Relaxed surfaces of LaGdO3 (Pnma)

Miller indices refer to the conventional cell with roughly a = 6.1 Å, b = 8.6 Å, c = 5.8 Å. A slab's termination, or an adsorbate's site, needn't be the most stable one. Unless it was free, the lattice is the bulk crystal's, which may come from another functional.

A (100) slab (8 Gd, 8 La and 24 O atoms), relaxed in r2SCAN:
40
Lattice="5.9377 0 0 0 8.6411 0 0 0 27.2216" pbc="T T F"
O 0.796 4.478 8.271
O 0.795 8.489 8.265
O 3.713 6.481 8.611
La 0.106 2.161 8.905
Gd 2.864 4.433 9.073
Gd 2.863 8.53 9.07
La 5.92 6.485 9.156
O 2.345 2.161 9.298
O 4.698 0.687 10.262
O 4.699 3.631 10.264
O 1.984 4.907 10.975
O 1.974 8.041 10.965
O 5.173 6.48 11.608
La 3.196 2.163 11.736
Gd 0.044 4.354 12.041
Gd 0.043 8.608 12.04
O 0.844 2.159 12.332
La 2.926 6.48 12.481
O 4.22 0.641 13.313
O 4.222 3.678 13.316
O 1.251 4.962 13.908
O 1.254 7.998 13.905
La 5.895 2.16 14.741
O 3.812 6.48 14.889
Gd 3.013 0.033 15.181
Gd 3.012 4.287 15.182
La 0.227 6.483 15.486
O 2.205 2.16 15.613
O 4.953 0.586 16.246
O 4.943 3.72 16.257
O 1.729 5.007 16.959
O 1.73 7.951 16.957
O 5.314 6.481 17.923
Gd 5.833 0.112 18.149
La 2.951 2.164 18.066
Gd 5.832 4.209 18.151
La 3.075 6.481 18.317
O 0.745 2.161 18.61
O 3.765 0.158 18.95
O 3.764 4.168 18.957

A (001) slab (16 Gd, 16 La and 48 O atoms), relaxed in r2SCAN:
80
Lattice="10.6069 0 0 3.4722 10.0225 0 0 0 26.7954" pbc="T T F"
O 2.086 0.764 8.059
O 9.339 1.716 8.058
O 2.285 4.245 8.058
O 5.36 6.823 8.377
O 9.368 9.677 8.379
O 8.336 6.884 8.745
La 6.88 8.929 8.725
Gd 0.026 0.072 8.83
Gd 3.414 2.483 8.832
La 7.153 1.541 8.854
La 3.166 6.253 8.852
La 10.738 3.511 9.042
Gd 6.844 5.289 9.014
Gd 10.332 7.772 9.013
O 5.521 3.348 9.139
O 12.599 8.386 9.133
O 8.58 3.878 10.025
O 11.096 5.67 10.026
O 3.912 0.733 10.297
O 4.988 9.049 10.297
O 10.482 1.381 10.622
O 2.223 3.054 10.622
O 7.365 0.907 11.042
O 3.695 5.844 11.041
O 6.689 5.823 11.098
O 9.879 8.093 11.098
La 1.958 0.942 11.726
La 8.995 5.959 11.734
Gd 8.802 9.964 11.85
Gd 8.877 2.487 11.876
Gd 12.314 4.934 11.876
Gd 5.273 7.451 11.851
La 5.149 3.991 12.054
La 12.112 8.949 12.055
O 6.896 8.907 12.634
O 10.351 4.053 12.686
O 7.186 3.473 13.068
O 11.935 6.854 13.068
O 4.879 1.769 13.157
O 3.694 8.477 13.158
O 9.051 0.961 13.554
O 3.091 4.27 13.553
O 5.397 5.97 13.675
O 10.162 9.362 13.675
O 1.517 1.562 14.105
O 8.672 6.412 14.055
La 6.945 1.495 14.654
La 3.277 6.433 14.655
Gd 3.517 2.428 14.849
Gd 3.517 9.979 14.85
Gd 7.053 4.957 14.888
Gd 10.577 7.465 14.888
La 7.227 8.444 14.984
La 10.78 3.45 15.066
O 8.463 3.302 15.632
O 11.679 5.591 15.632
O 5.484 3.337 15.697
O 12.622 8.417 15.697
O 4.022 0.541 16.094
O 5.137 8.886 16.095
O 6.803 6.525 16.462
O 9.179 8.215 16.463
O 10.354 1.374 16.693
O 2.276 3.173 16.693
O 7.31 0.828 17.621
O 3.787 5.872 17.615
La 1.92 0.997 17.662
Gd 8.616 2.771 17.723
Gd 12.131 5.272 17.723
La 4.956 3.744 17.889
O 10.131 4.362 17.908
Gd 5.29 7.587 17.892
La 12.41 9.049 17.891
Gd 8.669 9.993 17.893
La 8.665 6.422 18.03
O 7.152 4.3 18.386
O 11.166 7.156 18.388
O 4.061 1.735 18.66
O 7.338 8.286 18.679
O 3.994 9.238 18.66

A (121) slab (16 Gd, 16 La and 48 O atoms), relaxed in r2SCAN with the first 30 atoms held:
80
Lattice="8.5495 0 0 -0.3021 12.152 0 0 0 27.3654" pbc="T T F"
La 6.488 0.298 11.966
La 2.081 0.202 12.064
O 6.422 8.412 12.084
Gd 0.151 3.141 12.164
Gd 4.426 3.141 12.164
Gd 0 9.217 12.164
Gd 4.275 9.217 12.164
O 2.128 10.022 12.243
La 6.771 6.08 12.264
La 2.364 5.983 12.362
O 2.298 3.229 12.968
O 4.695 5.286 13.066
O 8.267 1.186 13.247
O 0.585 7.274 13.235
O 5.132 10.963 13.47
O 7.844 4.466 13.896
O 5.011 2.092 14.118
O 3.841 8.156 14.131
O 8.281 10.143 14.299
O 2.43 0.048 14.398
La 2.062 9.446 15.004
O 2.298 5.408 15.122
La 6.204 9.35 15.101
Gd 0.302 0.137 15.202
Gd 4.577 0.137 15.202
Gd 0.151 6.213 15.202
Gd 4.426 6.213 15.202
La 2.647 3.076 15.302
O 6.554 7.018 15.281
La 6.79 2.98 15.399
O 7.472 10.51 8.095
O 4.181 2.315 8.306
O 4.268 8.365 8.339
O 8.335 3.909 8.422
O 2.17 5.707 8.426
La 2.171 3.363 8.98
Gd 0.098 0.015 9.13
La 6.289 3.284 9.133
Gd 4.427 0.298 9.175
Gd 0.101 6.038 9.157
Gd 4.14 6.327 9.202
O 2.05 11.521 9.173
La 6.398 9.099 9.273
La 2.376 9.251 9.329
O 6.608 0.957 9.509
O 6.386 6.072 9.666
O 0.275 8.239 9.953
O 4.727 10.458 10.295
O 3.726 4.404 10.404
O 1.053 1.833 10.462
O 3.357 7.52 10.901
O 0.478 5.186 11.134
O 8.049 11.188 11.071
O 4.157 1.047 11.235
O 6.552 3.202 11.433
O 6.725 0.075 15.932
O 0.571 2.231 16.13
O 3.948 10.244 16.232
O 4.926 4.241 16.295
O 1.069 7.91 16.464
O 3.675 1.445 16.903
O 0.7 11.026 16.962
O 8.248 4.971 17.07
O 4.151 7.191 17.412
O 6.59 9.358 17.699
O 6.67 2.32 17.857
La 2.049 6.179 18.037
La 6.577 6.331 18.093
Gd 0.301 2.98 18.19
Gd 4.629 3.262 18.235
O 2.376 3.909 18.192
Gd 0.286 9.103 18.163
Gd 4.325 9.392 18.209
La 6.686 12.146 18.233
La 2.255 12.067 18.385
O 2.256 9.723 18.939
O 4.641 11.521 18.943
O 0.158 7.065 19.026
O 0.547 0.963 19.059
O 5.504 4.92 19.27

A (110) slab (12 Gd, 12 La and 36 O atoms), relaxed in r2SCAN:
60
Lattice="5.9377 0 0 0 10.6069 0 0 0 31.1653" pbc="T T F"
La 2.945 8.698 8.161
O 3.975 0.131 8.431
O 0.795 9.015 8.502
O 2.217 6.484 8.77
Gd 0.172 7.008 9.449
Gd 2.978 1.755 9.473
O 4.205 8.276 10.041
O 5.16 5.169 10.276
La 5.674 10.324 10.259
O 4.696 1.903 10.711
O 2.075 3.418 10.688
O 2.088 0.29 10.815
La 2.998 5.599 10.799
O 1.085 7.681 11.282
Gd 0.05 3.574 11.669
Gd 2.901 8.926 11.953
O 4.73 10.111 12.459
O 3.711 6.932 12.772
La 3.086 1.762 12.86
O 4.164 3.817 13.131
O 1.006 5.146 13.106
O 0.814 2.068 13.37
La 0.022 7.266 13.423
O 1.765 9.386 13.794
Gd 5.928 0.088 14.33
Gd 2.915 5.374 14.302
O 4.158 1.402 14.933
La 5.803 3.521 15.195
O 5.103 8.724 15.292
O 4.796 5.656 15.561
O 1.823 6.922 15.606
O 2.14 3.855 15.872
La 2.829 9.056 15.97
O 1.189 0.573 16.231
Gd 2.962 1.884 16.835
Gd 5.879 7.207 16.865
O 4.743 3.184 17.371
La 2.985 5.31 17.745
O 3.783 10.51 17.793
O 1.193 8.765 18.033
O 3.968 7.433 18.057
La 0.116 0.213 18.303
O 0.739 5.651 18.396
O 1.77 2.484 18.706
Gd 5.87 3.656 19.213
Gd 3.019 9.006 19.495
O 4.053 4.898 19.883
O 5.061 1.684 20.349
O 1.73 0.074 20.449
La 0.033 6.983 20.37
O 5.047 9.164 20.473
La 2.709 2.26 20.906
O 2.194 7.417 20.895
O 1.236 4.309 21.125
Gd 0.014 0.218 21.69
Gd 3.142 5.575 21.717
O 5.188 6.098 22.396
O 1.009 1.844 22.731
O 3.765 3.568 22.663
La 5.915 3.883 23.004
